Computed properties of YLuH2O2S2 (Pm)

YLuH2O2S2 was derived from YHOS (P21/m; itself a constructed crystal) by replacing 50% of the Y by Lu in an ordered pattern.

r2SCAN: meta-GGA DFT (VASP), gave the structure
HSE06: hybrid DFT (VASP), relaxed for itself
PBEsol: plane-wave DFT (VASP), relaxed for itself

Computing times, on virtual CPUs of a shared Intel Xeon server
Method | k-points | One run
r2SCAN (VASP) | 5×7×5 | 4.7 min on 1 CPU
PBEsol (VASP) | 5×7×5 | 2.2 min on 1 CPU
LAK (VASP) | 5×7×5 | 7.5 min on 1 CPU
MS-PBEl (VASP) | 5×7×5 | 5.9 min on 1 CPU
DD-r2SCANH (VASP) | 3×4×3 | 5.8 min on 8 CPUs
HSE06 (VASP) | 3×4×3 | 6 min on 16 CPUs
One run is the wall time to compute the 8-atom cell from scratch, at fixed geometry with those k-points, plus any analysis of its bands, orbitals and charges, which differs between methods. One run of DD-r2SCANH (VASP) leaves out the run for its permittivity. Semilocal runs correct the energies, forces and stresses of HSE06 (VASP) for a coarse k-mesh, and a single run's time leaves them out.

The formation energy's elemental references include the S8 molecule. The HSE06 k-mesh is coarse, which can put its gap about 0.05 eV off.

The crystal is monoclinic (Pm). Its primitive cell in POSCAR format:
YLuH2O2S2
1.0
5.4063 0 0.0474
0 3.8777 0
-2.5591 0 5.7239
H O S Lu Y
2 2 2 1 1
Direct
0.6353 0.75 0.9012
0.3691 0.25 0.1109
0.8198 0.75 0.912
0.1818 0.25 0.0927
0.6908 0.75 0.3614
0.3042 0.25 0.6254
0.1485 0.75 0.2836
0.8505 0.25 0.7129

Y has 3 O at 2.34 to 2.35 and 4 S at 2.72 to 2.80 Å; Lu has 3 O at 2.30 to 2.32 and 4 S at 2.71 to 2.77 Å.

Band gap (eV): r2SCAN gives 3.06, HSE06 gives 3.76, PBEsol gives 2.52
Formation energy (eV/atom): r2SCAN gives −2.267, HSE06 gives −2.197, PBEsol gives −2.108
Volume per atom (Å³): r2SCAN gives 15.06, HSE06 gives 15.13, PBEsol gives 14.62
Mean static permittivity: PBEsol gives 13.0
Bulk modulus (GPa): r2SCAN gives 78, PBEsol gives 77
Harmonic-mean electron mass (m_e): r2SCAN gives 1.332, HSE06 gives 1.316, PBEsol gives 1.474

In r2SCAN the gap is indirect; the valence edge is mainly S p; the conduction edge is mainly Y d and Lu d.

At 0 K, PBEsol finds no imaginary vibration at the zone centre.